Relaxed structures: amorphous Al71B22Zr7 oxide

A learned potential made each cell by melting and quenching, and DFT then relaxed it at 0 K.

A cell of the glass, with its volume free (Al29B9O63Zr3), relaxed in r2SCAN+rVV10:
104
Lattice="10.3024 0 0 0 10.3024 0 0 0 10.3024" pbc="T T T"
O 4.244 10.167 0.037
O 6.59 0.114 0.105
O 2.382 4.483 0.11
Al 4.725 1.723 0.2
O 2.652 8.197 0.168
O 8.063 8.323 0.244
O 0.197 2.723 0.499
O 5.121 3.483 0.457
O 8.771 4.987 0.492
Al 1.992 2.748 0.703
Al 8.827 6.745 0.679
O 0.097 7.208 0.984
O 9.362 0.432 1.111
Al 3.885 4.696 1.107
O 5.743 5.725 1.109
Al 1.74 7.072 1.207
Al 2.941 9.595 1.279
Al 7.904 9.754 1.284
O 1.917 0.761 1.496
Al 9.514 3.701 1.644
O 3.199 6.206 1.853
O 5.141 1.334 1.962
O 7.698 3.4 2.016
O 3.103 3.312 2.126
B 6.315 6.351 2.157
O 7.638 6.794 2.152
Al 0.354 0.844 2.337
O 0.374 4.862 2.387
O 4.353 9.015 2.369
O 1.954 8.415 2.5
O 10.065 2.382 2.962
Al 4.361 2.529 3.029
Al 3.94 7.375 2.958
O 7.139 9.816 2.996
B 6.912 3.019 3.06
O 5.694 3.726 3.35
O 5.544 6.564 3.317
Al 5.286 10.285 3.253
O 9.287 8.884 3.48
B 0.166 5.35 3.602
Al 8.453 7.014 3.749
O 10.239 6.696 3.846
O 7.164 1.998 3.919
O 0.988 0.345 4.042
O 4.035 1.187 4.137
Zr 1.019 8.536 4.232
B 8.087 9.346 4.158
O 7.798 5.423 4.254
O 3.043 7.115 4.466
Al 0.282 2.803 4.559
O 10.236 4.535 4.681
Al 5.951 5.204 4.687
O 7.528 8.127 4.773
O 5.168 9.273 4.867
Al 2.499 0.951 5.048
O 1.954 2.675 5.047
O 4.121 4.964 5.015
B 3.079 5.916 5.132
O 2.765 9.471 5.286
O 8.369 10.217 5.344
Al 7.858 1.59 5.433
Al 8.585 4.393 5.493
B 4.016 9.057 5.645
O 9.212 2.656 5.685
O 6.766 4.003 5.901
O 2.084 5.449 5.888
Al 6.178 8.188 6.008
Al 2.905 3.852 6.073
O 6.087 6.431 6.176
O 0.541 7.787 6.221
O 4.242 2.711 6.562
O 4.386 8.428 6.791
O 6.986 1.586 6.941
O 8.736 5.478 6.868
O 0.305 10.028 6.93
O 2.313 1.009 7.058
Al 5.868 2.931 7.083
B 0.997 8.78 7.082
Al 8.71 9.588 7.176
Al 6.99 5.5 7.392
Al 9.978 6.61 7.439
O 6.968 8.981 7.375
B 1.084 0.733 7.651
O 2.365 3.621 7.764
O 9.074 8.017 7.998
O 1.95 8.701 7.966
Al 3.354 2.153 8.092
O 6.231 4.16 8.279
O 8.582 0.314 8.623
O 0.726 5.938 8.559
O 3.598 6.044 8.611
Al 7.053 1.196 8.738
O 0.642 1.312 8.733
O 5.292 1.678 8.725
Zr 3.637 7.912 8.72
Al 2.133 5.024 8.764
Al 7.405 8.04 8.908
O 7.242 6.28 8.993
O 5.6 8.41 9.519
O 7.94 2.464 9.687
Al 9.537 1.466 9.814
O 3.086 2.025 9.829
B 5.473 9.611 10.134
Zr 6.941 4.292 10.191

A cell of the glass, with its volume free (Al28B8O60Zr3), relaxed in r2SCAN+rVV10:
99
Lattice="10.3491 0 0 0 10.3491 0 0 0 10.3491" pbc="T T T"
O 0.961 1.735 0.033
Al 9.871 2.699 0.018
O 6.388 1.815 0.122
O 3.027 4.586 0.077
B 0.025 7.376 0.169
O 3.576 2.298 0.287
Al 6.71 5.993 0.544
O 2.298 10.126 0.512
O 9.576 10.125 0.493
Al 8.122 8.975 0.571
O 5.154 10.339 0.559
O 7.58 4.551 0.885
Al 3.727 9.279 0.92
O 6.777 7.774 0.993
Al 7.306 2.924 1.248
Al 1.481 4.619 1.18
Al 4.869 1.715 1.293
O 5.051 6.013 1.335
O 8.861 2.128 1.439
O 0.387 7.735 1.431
Al 2.089 1.448 1.473
O 2.051 6.135 1.829
Al 9.372 0.506 2.192
O 1.853 3.123 2.215
Al 5.357 7.515 2.212
O 8.17 9.473 2.328
O 3.634 1.058 2.359
O 5.938 2.696 2.364
B 1.317 7.123 2.35
O 3.988 8.53 2.435
O 8.519 6.536 2.537
O 0.778 0.638 2.56
O 0.065 4.442 2.583
B 1.013 3.633 3.335
Al 8.961 5.087 3.269
Al 7.953 7.981 3.252
O 1.385 7.518 3.687
O 6.307 7.503 3.689
O 7.906 3.743 3.83
Al 6.046 3.433 3.999
O 9.033 0.831 4.116
Al 3.994 1.139 4.051
O 1.863 4.538 4.144
O 5.482 0.242 4.19
Al 0.805 0.854 4.323
O 0.369 2.672 4.279
O 5.234 5.066 4.323
O 4.282 2.817 4.437
Al 3.575 4.385 4.615
O 2.554 0.42 4.655
Al 8.891 2.517 4.758
O 8.64 8.164 4.871
B 6.438 0.678 4.999
O 9.475 5.533 4.977
Zr 2.528 8.703 5
Al 5.576 6.681 5.072
O 6.641 2.1 5.177
O 4.139 7.634 5.231
O 0.41 9.878 5.438
Al 8.995 9.783 5.53
Zr 1.052 5.776 5.719
O 7.224 10.241 5.795
Al 8.552 6.744 5.924
O 3.078 5.057 6.111
O 6.851 6.449 6.354
O 9.032 2.503 6.486
O 1.787 7.494 6.495
O 4.63 1.156 6.776
Al 5.876 2.372 6.879
O 5.875 4.029 7.136
O 3.276 9.54 7.11
O 9.775 6.925 7.158
B 4.493 10.224 7.233
O 8.736 9.407 7.424
O 0.992 4.798 7.534
B 8.523 2.217 7.705
Al 7.158 10.13 7.737
O 7.215 1.595 7.777
Al 2.78 4.698 7.757
O 5.514 9.549 7.814
Al 6.748 5.317 7.874
Al 9.77 8.282 8.256
O 8.395 5.147 8.393
O 3.338 6.196 8.449
Zr 2.588 8.083 8.35
O 3.368 3.254 8.48
Al 10.094 5.274 8.742
O 0.851 9.228 8.713
O 9.15 2.365 8.864
O 5.858 5.896 9.312
O 0.731 6.731 9.517
O 7.218 9.996 9.681
B 3.335 3.349 9.816
O 9.13 7.806 9.95
Al 0.761 0.011 10.07
Al 4.155 6.128 10.086
O 3.708 7.941 10.084
B 6.283 0.445 10.266
O 0.198 4.334 10.255

A cell of the glass, with its volume free (Al27B9O58Zr2), relaxed in r2SCAN+rVV10:
96
Lattice="10.4324 0 0 0 10.4324 0 0 0 10.4324" pbc="T T T"
O 4.336 10.346 0.09
O 3.251 3.223 0.158
Al 6 0.443 0.287
O 7.693 5.331 0.309
O 1.297 5.279 0.407
O 0.034 1.21 0.737
O 3.557 5.888 0.92
O 7.93 2.677 1.107
B 2.255 5.912 1.191
B 3.265 2.62 1.263
O 8.105 7.997 1.272
Al 0.355 9.959 1.392
O 5.732 3.843 1.671
Al 7.872 6.399 1.676
Al 9.549 2.361 1.764
O 1.978 9.891 1.894
O 6.056 0.943 1.964
O 3.232 1.985 2.344
O 1.67 6.342 2.386
Al 6.745 2.528 2.549
O 0.128 3.541 2.508
B 5.562 4.865 2.613
O 6.527 5.906 2.795
Al 0.316 5.17 2.941
O 9.167 5.949 2.856
O 10.027 9.551 2.929
Al 2.744 0.432 3.05
O 8.85 1.53 3.345
Al 5.743 0.245 3.583
O 7.612 3.707 3.579
O 4.639 4.826 3.585
Al 8.583 10.197 3.669
O 7.028 9.579 3.81
O 4.109 10.059 3.878
Al 2.079 6.921 4.021
Al 8.091 5.297 4.11
O 6.078 1.879 4.218
O 3.736 7.172 4.44
O 1.627 0.719 4.454
Al 0.529 9.753 4.479
O 1.028 5.633 4.585
Al 8.616 2.772 4.688
O 1.676 8.474 4.681
Zr 5.383 6.106 5.033
O 9.24 4.388 5.215
O 7.428 6.541 5.161
Al 3.689 8.828 5.191
O 9.413 10.106 5.295
O 3.694 2.294 5.551
Al 5.349 2.628 5.665
O 6.071 4.27 5.792
O 5.35 8.407 5.854
Al 2.551 1.15 5.973
Al 0.137 5.186 6.034
O 6.403 0.161 6.344
O 8.409 2.028 6.268
B 6.353 9.227 6.274
O 3.035 9.93 6.449
Al 8.228 0.114 6.586
O 9.868 6.694 6.728
O 7.602 8.731 6.728
Al 8.067 7.031 6.756
O 0.965 3.917 6.858
O 4.652 5.825 7.004
O 1.403 1.562 7.268
O 2.945 7.458 7.289
O 5.608 2.708 7.529
B 0.818 2.791 7.539
Al 5.971 4.578 7.65
O 7.293 5.805 7.73
B 3.496 6.255 7.666
Al 2.283 8.997 7.745
O 0.515 9.19 7.714
Al 8.657 2.397 8.012
O 8.879 0.592 8.197
Al 10.306 7.62 8.242
O 4.109 1.168 8.499
B 5.222 1.963 8.616
O 10.343 2.605 8.598
O 3 5.426 8.604
O 7.829 3.665 8.832
O 8.668 7.517 8.899
Zr 0.303 0.488 9.06
O 10.1 5.289 9.116
Al 8.377 5.518 9.132
O 2.39 10.12 9.154
O 5.481 4.569 9.422
O 1.097 7.141 9.372
B 3.643 0.259 9.454
B 0.721 5.882 9.738
O 5.935 2.024 9.805
Al 3.856 4.823 9.977
O 7.139 9.909 9.951
Al 8.341 8.739 10.199
O 10.059 9.374 10.302
Al 6.817 3.688 10.431

A cell of the glass, with its volume free (Al29B9O63Zr3), relaxed in r2SCAN+rVV10:
104
Lattice="10.461 0 0 0 10.461 0 0 0 10.461" pbc="T T T"
O 10.428 3.707 0.316
O 4.968 7.5 0.322
O 7.65 8.554 0.729
Al 9.138 9.739 0.716
O 10.209 0.711 0.827
O 7.143 5.033 0.961
B 9.511 7.215 1.007
O 2.783 8.052 1.02
O 10.4 8.313 1.03
O 5.665 10.003 1.212
O 3.829 1.096 1.341
Al 6.67 3.38 1.301
B 4.085 7.576 1.346
Al 0.677 3.573 1.847
B 4.822 0.318 1.944
Al 1.404 8.223 2.139
O 8.306 0.003 2.216
O 8.937 6.911 2.192
Al 6.988 9.291 2.182
O 8.116 3.014 2.286
O 5.153 3.301 2.309
O 2.378 3.855 2.342
Al 3.533 2.544 2.39
Al 9.123 1.536 2.628
O 4.36 7.326 2.627
O 0.186 4.946 2.807
Zr 8.575 5.097 2.831
O 0.302 2.201 2.952
O 5.058 0.36 3.281
O 1.413 9.523 3.252
O 6.5 5.485 3.545
O 1.813 6.977 3.484
O 6.67 8.301 3.591
Al 1.946 5.15 3.663
Al 5.5 6.923 3.84
O 2.917 1.795 3.937
Al 5.372 4.175 3.858
O 8.731 1.565 4.422
Al 1.257 2.262 4.44
O 3.881 5.009 4.379
Al 3.985 0.566 4.642
Al 1.91 8.522 4.573
O 8.924 5.11 4.773
O 6.022 3.018 4.926
O 1.41 3.946 5.01
O 8.99 9.304 4.995
Al 7.361 8.702 5.124
O 3.287 9.491 5.275
Al 7.493 2.353 5.388
O 5.142 7.002 5.569
Al 9.358 0.432 5.678
O 0.585 1.24 5.806
O 0.811 8.099 5.844
B 9.162 4.612 5.973
O 6.258 9.73 6.01
O 4.54 1.154 6.205
Al 4.137 5.461 6.181
O 8.224 3.632 6.434
O 7.831 7.519 6.364
Al 9.586 8.233 6.464
O 7.721 1.038 6.603
O 2.436 6.078 6.625
Al 1.599 4.419 6.762
O 10.146 5.003 6.821
O 3.458 3.868 6.889
B 6.722 0.143 6.985
O 5.779 5.326 7.179
Al 6.247 7.054 7.187
O 9.632 9.919 7.224
Zr 4.077 9.746 7.256
Al 1.537 7.435 7.406
Al 1.188 1.358 7.508
Al 4.153 2.375 7.466
Al 7.025 4.196 7.632
O 2.846 1.029 7.94
O 1.152 3.049 7.871
O 10.23 7.376 7.907
O 5.035 8.123 7.918
O 2.297 8.956 7.892
O 6.014 2.827 8.032
O 6.156 0.043 8.215
Al 9.77 5.8 8.534
B 9.628 10.302 8.547
O 8.172 4.949 8.719
O 0.164 0.765 8.847
O 0.932 5.23 8.862
O 6.97 7.178 8.944
O 2.337 6.991 9.204
B 5.718 2.401 9.337
O 4.372 2.137 9.356
O 8.777 9.823 9.435
B 2.12 5.679 9.488
Al 1.262 3.543 9.629
O 4.072 9.788 9.557
Al 2.618 8.686 9.726
Zr 6.036 8.845 9.72
Al 3.217 0.885 9.998
O 2.728 4.643 10.067
Al 7.602 6.005 10.074
O 9.318 6.477 10.324
O 1.752 10.14 10.343
B 0.819 0.779 10.395
O 1.75 1.939 10.355
O 6.555 2.394 10.365

A cell of the glass, with its volume free (Al29B9O63Zr3), relaxed in r2SCAN+rVV10:
104
Lattice="10.5143 0 0 0 10.5143 0 0 0 10.5143" pbc="T T T"
Al 0.697 7.143 0.154
O 7.244 2.903 0.279
O 1.171 3.471 0.512
O 9.769 8.192 0.546
O 5.121 1.89 0.612
Al 7.554 4.744 0.668
O 5.801 5.005 0.909
O 3.835 8.955 0.934
Zr 5.837 9.991 0.86
O 1.6 0.285 1
Al 4.582 3.641 0.986
Al 5.101 6.638 1.048
O 6.478 7.756 1.013
O 0.275 5.711 1.296
O 9.943 1.487 1.401
O 9.046 3.955 1.505
Al 8.341 2.21 1.592
O 7.476 0.568 1.723
O 1.352 7.982 1.684
Al 2.379 9.386 1.711
Al 1.549 4.547 1.806
O 3.253 4.775 1.808
B 7.533 7.393 1.833
O 7.999 6.108 1.903
Al 10.118 8.216 2.404
Al 0.611 0.62 2.554
O 8.159 8.328 2.592
Al 9.544 5.299 2.793
O 4.835 6.691 2.831
O 5.568 9.566 2.751
O 4.958 3.442 2.855
O 9.913 9.916 2.931
Al 8.094 10.059 3.05
O 7.567 2.614 3.228
Al 4.234 5.049 3.305
O 2.064 10.073 3.301
O 0.771 4.324 3.384
O 1.061 1.976 3.509
O 10.156 6.83 3.596
Al 4.915 8.285 3.749
Al 5.863 2.36 3.881
B 0.826 3.136 4.091
B 7.765 3.651 4.173
O 8.696 4.56 4.185
B 2.131 9.047 4.274
O 3.314 8.409 4.391
O 7.614 10.503 4.602
O 3.707 5.089 4.895
O 1.008 8.698 4.916
O 4.956 1.389 4.953
O 6.651 3.533 5.05
Al 0.269 7.163 5.242
O 5.898 8.295 5.196
O 0.611 3.14 5.475
Al 7.068 9.565 5.932
B 0.331 2.069 6.223
B 5.049 1.128 6.261
O 1.416 6.27 6.312
Al 3.113 5.519 6.423
O 6.74 5.985 6.369
O 9.409 7.322 6.365
O 1.108 0.945 6.56
Al 6.267 4.316 6.588
Al 5.668 7.352 6.701
O 6.021 0.333 6.817
O 8.814 9.635 6.823
O 9.617 1.897 6.879
O 4.026 1.617 7.124
B 9.464 8.371 7.276
Al 10.098 0.154 7.396
O 4.708 4.246 7.372
O 9.729 4.783 7.377
O 4.121 6.711 7.382
O 6.616 8.602 7.504
O 0.436 8.963 7.501
Al 2.592 0.74 7.566
O 2.285 4.334 7.586
O 7.412 3.786 7.75
Al 0.826 5.321 7.72
Al 9.015 3.267 7.9
O 2.674 9.568 7.945
Zr 8.097 6.101 8.045
Al 3.485 3.178 8.282
B 1.557 8.835 8.267
Al 6.316 10.113 8.524
O 9.068 7.938 8.581
O 2.282 1.859 8.875
Al 4.698 5.547 8.86
O 6.341 6.113 8.915
O 10.053 0.127 9.192
O 6.404 1.312 9.191
O 9.877 2.993 9.384
O 0.664 5.806 9.412
O 4.899 9.601 9.41
O 1.771 8.166 9.466
Al 3.629 8.452 9.717
O 4.103 3.992 9.751
Al 9.051 9.212 9.837
O 8.62 5.291 9.883
O 7.408 9.676 9.93
O 4.081 6.765 10.104
Zr 0.675 1.643 10.282
B 6.245 2.046 10.279
Al 10.18 4.506 10.429

A cell of the glass, with its volume free (Al29B9O63Zr3), relaxed in r2SCAN+rVV10:
104
Lattice="10.3797 0 0 0 10.3797 0 0 0 10.3797" pbc="T T T"
O 5.904 5.362 0.169
O 6.107 8.898 0.223
O 10.223 6.285 0.423
O 8.148 4.877 0.452
Al 5.937 7.183 0.492
Al 0.792 4.806 0.666
Zr 5.858 0.475 0.793
O 3.864 10.056 0.817
O 2.174 1.674 0.949
O 4.069 4.245 0.931
O 1.953 8.398 1.015
O 9.793 0.464 1.054
Al 8.405 3.252 1.117
Al 8.62 6.632 1.085
O 10.263 3.336 1.272
O 4.407 7.127 1.335
O 9.454 8.407 1.289
O 7.277 1.808 1.458
Al 0.692 7.369 1.542
Al 3.456 2.709 1.642
Al 0.567 1.748 1.765
B 9.196 9.665 1.784
O 1.718 5.879 1.878
Al 4.143 8.77 2.007
O 4.912 1.931 2.137
O 7.094 6.892 2.108
Zr 3.519 5.65 2.579
O 2.504 3.686 2.705
O 5.614 9.62 2.66
O 7.956 3.601 2.847
O 8.406 9.922 2.809
Al 6.427 2.466 3.02
O 9.517 5.934 3.022
B 6.679 6.463 3.34
O 0.564 7.692 3.312
O 3.32 7.994 3.406
O 0.371 2.06 3.544
O 5.362 6.502 3.727
Al 6.94 9.889 3.785
B 10.066 6.834 3.926
O 1.198 10.129 3.86
Al 8.908 4.54 4.044
Al 1.486 3.378 4.075
O 5.44 3.591 4.12
Al 1.843 8.611 4.092
O 6.839 1.235 4.341
O 7.459 5.798 4.281
O 3.295 5.315 4.634
Al 0.354 0.815 4.874
O 0.214 4.297 4.908
O 2.7 2.649 5.063
Al 6.511 4.586 5.106
O 7.282 8.747 5.066
O 9.868 6.884 5.263
O 7.959 3.616 5.365
Al 4.109 3.676 5.414
Zr 4.136 7.15 5.351
O 2.136 7.781 5.595
O 4.565 9.214 5.583
Al 7.767 1.893 5.715
O 9.083 0.658 5.75
B 7.049 8.158 6.241
O 5.304 4.789 6.328
O 1.258 0.977 6.375
O 6.152 7.138 6.46
Al 0.685 7.391 6.481
Al 0.479 4.452 6.723
O 4.369 2.3 6.786
Al 2.554 2.157 6.872
B 4.571 9.46 6.894
O 2.148 3.892 7.124
O 0.258 8.965 7.095
Al 9.117 9.846 7.123
O 7.081 2.148 7.385
O 3.692 6.499 7.39
O 7.738 8.698 7.408
O 9.59 3.623 7.452
O 0.951 6.006 7.469
O 5.591 10.135 7.595
O 3.633 8.909 7.734
Al 5.498 5.814 7.8
Al 5.452 1.541 7.931
Al 1.154 0.054 7.961
Al 8.129 3.405 8.253
Al 2.483 5.214 8.337
B 3.818 7.649 8.373
O 9.812 0.412 8.469
O 2.369 1.33 8.456
O 7.104 4.916 8.519
O 5.288 7.431 8.835
O 4.345 4.76 8.919
Al 6.562 9 8.863
O 2.829 7.432 9.388
O 7.363 0.137 9.505
O 1.836 9.64 9.452
O 4.78 1.434 9.604
O 1.801 4.52 9.744
Al 8.879 0.895 9.849
O 8.505 2.597 9.776
B 7.274 5.451 9.867
Al 2.996 0.689 9.988
O 7.552 6.903 9.966
B 2.205 8.467 10.068
B 4.72 4.729 10.215
